Relaxed surfaces of Al2Si2O7 (P21/c)

Miller indices refer to the conventional cell with roughly a = 4.7 Å, b = 9.3 Å, c = 5.3 Å, beta = 103.5°. A slab's termination, or an adsorbate's site, needn't be the most stable one. Unless it was free, the lattice is the bulk crystal's, which may come from another functional.

A (100) slab (12 Al, 42 O and 12 Si atoms), relaxed in r2SCAN+rVV10:
66
Lattice="5.3249 0 0 0 9.2685 0 0 0 26.8999" pbc="T T F"
O 0.41 2.091 6.773
O 3.073 2.544 6.773
O 2.185 0.114 7.231
O 4.847 4.52 7.231
Si 1.845 1.667 7.38
Si 4.507 2.968 7.38
Al 4.64 5.623 8.538
O 1.111 6.592 8.531
O 3.773 7.311 8.531
Al 1.977 8.28 8.538
O 1.8 2.118 9.015
O 4.462 2.516 9.015
O 3.183 4.902 9.276
O 0.521 9.001 9.276
Si 1.822 5.595 9.632
Si 4.484 8.307 9.632
O 3.193 0.015 9.88
O 0.531 4.619 9.88
Al 3.213 1.821 10.143
Al 0.551 2.813 10.143
O 2.11 6.551 10.958
O 4.772 7.351 10.958
O 4.706 1.837 11.344
O 2.044 2.797 11.344
Al 3.712 6.382 12.047
Al 1.05 7.521 12.047
O 3.768 4.652 12.08
O 1.106 9.251 12.08
Si 5.275 0.926 12.623
Si 2.612 3.708 12.623
O 5.261 6.627 13.166
O 2.599 7.276 13.166
O 4.215 0 13.45
O 1.552 4.634 13.45
O 0.505 1.992 13.733
O 3.168 2.642 13.733
Si 0.492 5.561 14.277
Si 3.154 8.342 14.277
O 1.999 0.017 14.82
O 4.661 4.617 14.82
Al 2.054 1.747 14.853
Al 4.717 2.887 14.853
O 1.061 6.472 15.556
O 3.723 7.431 15.556
O 3.657 1.917 15.942
O 0.995 2.717 15.942
Al 2.553 6.455 16.757
Al 5.216 7.448 16.757
O 2.573 4.649 17.02
O 5.236 9.253 17.02
Si 3.945 0.961 17.268
Si 1.283 3.673 17.268
O 2.583 0.268 17.624
O 5.246 4.367 17.624
O 3.967 6.753 17.885
O 1.305 7.15 17.885
Al 1.127 0.989 18.362
O 4.656 1.957 18.368
O 1.993 2.677 18.368
Al 3.789 3.646 18.362
Si 3.922 6.301 19.52
Si 1.259 7.602 19.52
O 3.582 4.748 19.668
O 0.919 9.154 19.668
O 0.032 6.725 20.127
O 2.694 7.178 20.127

A (001) slab (16 Al, 56 O and 16 Si atoms), relaxed in r2SCAN+rVV10:
88
Lattice="9.2685 0 0 0 9.4526 0 0 0 24.2861" pbc="T T F"
O 6.102 8.817 6.281
O 6.708 1.731 7.051
O 6.862 6.21 7.083
Al 7.333 7.884 7.119
O 9.053 7.926 7.392
Si 5.845 0.441 7.461
O 9.222 3.113 7.581
O 1.845 0.179 7.759
O 2.014 4.898 7.869
Al 7.595 2.79 7.99
O 4.458 0.962 8.09
Si 6.16 5.665 8.379
Si 0.841 8.573 8.4
Si 0.989 3.869 8.531
O 4.616 5.992 8.552
O 6.644 8.87 8.626
Al 2.866 1.213 8.668
O 6.604 4.121 8.716
Al 2.897 6.069 8.772
O 1.789 7.439 9.261
O 1.904 2.703 9.35
O 0 9.378 9.547
O 0.018 4.666 9.606
O 7.414 2.013 9.669
O 7.068 6.469 9.667
Al 6.422 8.139 10.278
O 2.797 0.732 10.425
Si 8.389 0.91 10.443
O 4.653 3.471 10.354
O 4.688 8.199 10.378
Al 6.385 3.293 10.462
O 2.713 5.499 10.49
Si 8.307 5.596 10.477
Al 1.786 2.073 11.199
Si 3.723 4.427 11.227
O 9.199 6.67 11.229
O 0.076 1.815 11.327
O 7.317 4.598 11.313
Al 1.676 6.829 11.259
Si 3.717 9.096 11.25
O 7.376 9.356 11.264
O 2.675 8.119 12.044
O 2.726 3.422 12.058
O 4.664 5.371 12.105
O 4.604 0.606 12.181
O 6.543 2.555 12.228
O 6.594 7.311 12.242
O 1.952 1.38 12.973
O 9.192 4.163 12.959
O 1.893 6.073 13.022
Si 5.551 6.334 13.036
Al 7.593 8.601 13.027
Si 5.546 1.55 13.059
Al 7.483 3.904 13.087
O 0.069 8.76 13.057
Si 0.961 0.381 13.809
O 6.556 0.478 13.796
Al 2.884 2.684 13.824
Si 0.88 5.067 13.843
O 4.616 2.506 13.932
O 6.471 5.246 13.861
O 4.58 7.231 13.908
Al 2.847 7.291 14.008
O 1.855 3.964 14.617
O 2.201 8.961 14.619
O 9.251 1.312 14.68
O 0 6.051 14.739
O 7.365 3.274 14.936
O 7.479 7.99 15.025
Al 6.371 9.36 15.514
O 2.664 1.856 15.57
Al 6.402 4.764 15.618
O 2.624 6.559 15.66
O 4.653 9.438 15.734
Si 8.279 2.108 15.755
Si 3.109 0.313 15.907
Si 8.427 6.857 15.886
O 4.81 5.015 16.196
Al 1.674 3.188 16.296
O 7.255 1.079 16.417
O 7.423 5.798 16.527
O 0.046 2.864 16.705
Si 3.423 5.536 16.825
O 0.215 7.504 16.894
O 2.561 4.246 17.235
Al 1.936 7.545 17.167
O 2.407 9.219 17.203
O 3.166 6.613 18.005

A (010) slab (8 Al, 28 O and 8 Si atoms), relaxed in r2SCAN+rVV10:
44
Lattice="4.7263 0 0 -1.2509 5.1758 0 0 0 31.7445" pbc="T T F"
O -0.48 4.367 6.989
O 2.635 1.951 7.256
Al 1.984 0.309 7.741
Si 3.271 3.355 7.824
O 2.056 4.346 8.6
O -0.522 2.907 9.078
O 1.132 0.706 9.18
Si 0.264 1.8 9.903
Al 1.964 4.429 10.562
O 3.863 1.006 10.792
O 1.282 2.671 10.856
O 3.315 3.608 11.573
O 1.918 0.05 11.689
Al 2.596 1.851 11.844
Si -0.367 4.34 12.613
O 4.667 0.083 13.528
O 2.812 1.879 13.575
O 0.509 3.405 13.554
Si 3.722 0.946 14.489
Al 0.752 3.42 15.283
O 2.716 0.039 15.439
O 0.035 1.687 15.524
O -0.591 4.275 16.22
O 2.09 2.627 16.306
Al 1.378 0.832 16.461
Si 3.096 3.534 17.255
O 1.134 0.817 18.19
O 4.041 2.671 18.216
O 2.186 4.467 18.17
Si 0.258 1.752 19.131
Al 1.97 4.439 19.901
O 1.293 2.638 20.055
O 3.94 1.02 20.171
O 1.907 0.083 20.889
O 3.237 3.594 20.952
Al 2.59 1.841 21.183
Si -0.362 4.388 21.841
O 0.507 3.294 22.565
O 0.103 0.319 22.667
O 2.682 1.758 23.144
Si 3.896 0.767 23.921
Al 1.359 2.897 24.004
O 2.01 4.539 24.488
O 0.145 1.779 24.755

A (100) slab (20 Al, 70 O and 20 Si atoms), relaxed in r2SCAN+rVV10 with the first 42 atoms held:
110
Lattice="5.3249 0 0 0 9.2685 0 0 0 36.088" pbc="T T F"
O 0.466 1.961 13.929
O 3.128 2.673 13.929
Si 0.465 5.57 14.161
Si 3.127 8.333 14.161
O 4.688 4.641 14.832
O 2.026 9.262 14.832
Al 1.984 1.73 15.034
Al 4.646 2.904 15.034
O 1.101 6.533 15.346
O 3.764 7.37 15.346
O 3.555 1.899 16.148
O 0.893 2.736 16.148
Al 2.673 6.365 16.46
Al 0.01 7.538 16.46
O 5.293 0.007 16.662
O 2.631 4.627 16.662
Si 4.192 0.936 17.333
Si 1.529 3.698 17.333
O 4.191 6.595 17.565
O 1.528 7.308 17.565
O 3.104 0 18.044
O 0.442 4.634 18.044
O 4.681 1.961 18.523
O 2.018 2.673 18.523
Si 4.679 5.57 18.755
Si 2.017 8.333 18.755
O 3.578 4.641 19.426
O 0.915 9.262 19.426
Al 0.873 1.73 19.628
Al 3.536 2.904 19.628
O 5.316 6.533 19.94
O 2.654 7.37 19.94
O 2.445 1.899 20.742
O 5.107 2.736 20.742
Al 1.563 6.365 21.054
Al 4.225 7.538 21.054
O 4.183 0.007 21.256
O 1.521 4.627 21.256
Si 3.082 0.936 21.927
Si 0.419 3.698 21.927
O 3.08 6.595 22.159
O 0.418 7.308 22.159
O 0.436 2.079 6.823
O 3.098 2.555 6.823
O 2.224 0.125 7.237
O 4.887 4.509 7.237
Si 1.876 1.671 7.427
Si 4.538 2.963 7.427
Al 4.668 5.65 8.503
O 1.121 6.562 8.478
O 3.784 7.341 8.478
Al 2.006 8.253 8.503
O 1.836 2.117 9.064
O 4.498 2.517 9.064
O 3.23 4.922 9.262
O 0.568 8.981 9.262
Si 1.844 5.583 9.593
Si 4.507 8.32 9.593
O 3.245 0.032 9.897
O 0.583 4.602 9.897
Al 3.254 1.823 10.198
Al 0.591 2.812 10.198
O 2.128 6.585 10.874
O 4.791 7.318 10.874
O 4.753 1.901 11.42
O 2.091 2.733 11.42
Al 3.701 6.359 11.964
Al 1.039 7.544 11.964
O 1.099 0.008 12.114
O 3.761 4.627 12.114
Si 5.297 0.968 12.697
Si 2.634 3.667 12.697
O 5.234 6.625 13.056
O 2.571 7.278 13.056
O 4.163 0.02 13.359
O 1.5 4.614 13.359
O 4.708 4.654 22.729
O 2.046 9.249 22.729
O 3.637 1.991 23.032
O 0.975 2.643 23.032
Si 3.574 5.602 23.391
Si 0.912 8.301 23.391
O 2.447 4.642 23.974
O 5.11 9.261 23.974
Al 5.17 1.724 24.124
Al 2.507 2.91 24.124
O 4.118 6.536 24.668
O 1.455 7.367 24.668
O 1.418 1.951 25.214
O 4.08 2.683 25.214
Al 0.292 6.457 25.89
Al 2.955 7.446 25.89
O 0.301 4.666 26.191
O 2.964 9.236 26.191
Si 1.702 0.948 26.495
Si 4.364 3.686 26.495
O 0.316 0.288 26.826
O 2.978 4.346 26.826
O 1.71 6.752 27.024
O 4.373 7.151 27.024
Al 4.203 1.015 27.585
O 2.425 1.928 27.61
O 5.087 2.706 27.61
Al 1.54 3.619 27.585
Si 1.671 6.305 28.661
Si 4.333 7.597 28.661
O 1.322 4.759 28.851
O 3.984 9.144 28.851
O 3.11 6.714 29.265
O 0.448 7.189 29.265
